Relaxed structures: Pm-3m ScPd3(111) on P63/mmc Zr(0001)

1 cell of ScPd3(111) on 3 of Zr(0001), with [1-10] along [1-100]; the film is strained by −0.1% and −0.1% in the plane and +0.3% along its normal. The learned potential PET-MAD placed the film on the substrate, for up to three pairs of terminations. DFT then relaxed up to 6 Å on each side of the interface, with the rest of the substrate held and the rest of the film rigid, and the same atoms of each slab alone.

The interface (18 Pd, 6 Sc and 15 Zr atoms), relaxed in r2SCAN+rVV10:
39
Lattice="0 5.6055 0 -4.8545 -2.8027 0 0 0 38.4" pbc="T T F"
Zr -3.248 -1.869 7.193
Zr -1.63 0.934 7.193
Zr -0.012 3.737 7.193
Zr -4.854 -0.936 9.62
Zr -3.236 1.866 9.62
Zr -1.617 4.669 9.62
Zr -3.236 -1.868 12.228
Zr -1.618 0.934 12.228
Zr 0 3.737 12.228
Zr -1.649 -0.927 14.832
Zr -3.238 1.88 14.823
Zr -0.01 1.855 14.826
Zr -0.008 3.735 17.209
Zr -1.642 0.936 17.35
Zr -3.264 -1.875 17.384
Pd -2.547 -0.444 19.639
Pd -0.123 0.907 19.652
Pd -2.525 2.301 19.652
Sc -0.131 3.72 20.111
Sc -3.363 -1.881 22.115
Pd -0.958 -0.461 22.078
Pd -3.341 0.923 22.082
Pd -0.951 2.294 22.08
Pd -4.173 -0.48 24.369
Sc -1.746 0.921 24.369
Pd -4.173 2.323 24.369
Pd -1.746 3.724 24.369
Pd -2.555 -0.48 26.665
Pd -0.128 0.921 26.665
Pd -2.555 2.323 26.665
Sc -0.128 3.724 26.665
Pd -0.937 -0.48 28.942
Pd -3.367 0.923 28.943
Pd -0.938 2.327 28.943
Sc -3.368 -1.88 28.971
Sc -1.747 0.926 31.134
Pd -4.165 -0.497 31.205
Pd -4.165 2.342 31.206
Pd -1.77 3.728 31.203

The strained slab of Pm-3m ScPd3(111) alone (18 Pd and 6 Sc atoms), relaxed in r2SCAN+rVV10:
24
Lattice="0 5.6055 0 -4.8545 -2.8027 0 0 0 25.6" pbc="T T F"
Pd -2.588 -0.49 7.104
Pd -0.151 0.911 7.105
Pd -2.595 2.321 7.105
Sc -0.163 3.711 7.197
Sc -3.395 -1.887 9.349
Pd -0.966 -0.486 9.368
Pd -3.397 0.917 9.368
Pd -0.969 2.317 9.368
Pd -4.203 -0.483 11.652
Sc -1.776 0.918 11.652
Pd -4.203 2.32 11.652
Pd -1.776 3.721 11.652
Pd -2.585 -0.483 13.948
Pd -0.157 0.918 13.948
Pd -2.585 2.32 13.948
Sc -0.157 3.721 13.948
Pd -0.966 -0.483 16.225
Pd -3.396 0.92 16.226
Pd -0.967 2.324 16.226
Sc -3.398 -1.883 16.254
Sc -1.776 0.923 18.417
Pd -4.195 -0.5 18.488
Pd -4.194 2.339 18.489
Pd -1.8 3.725 18.486
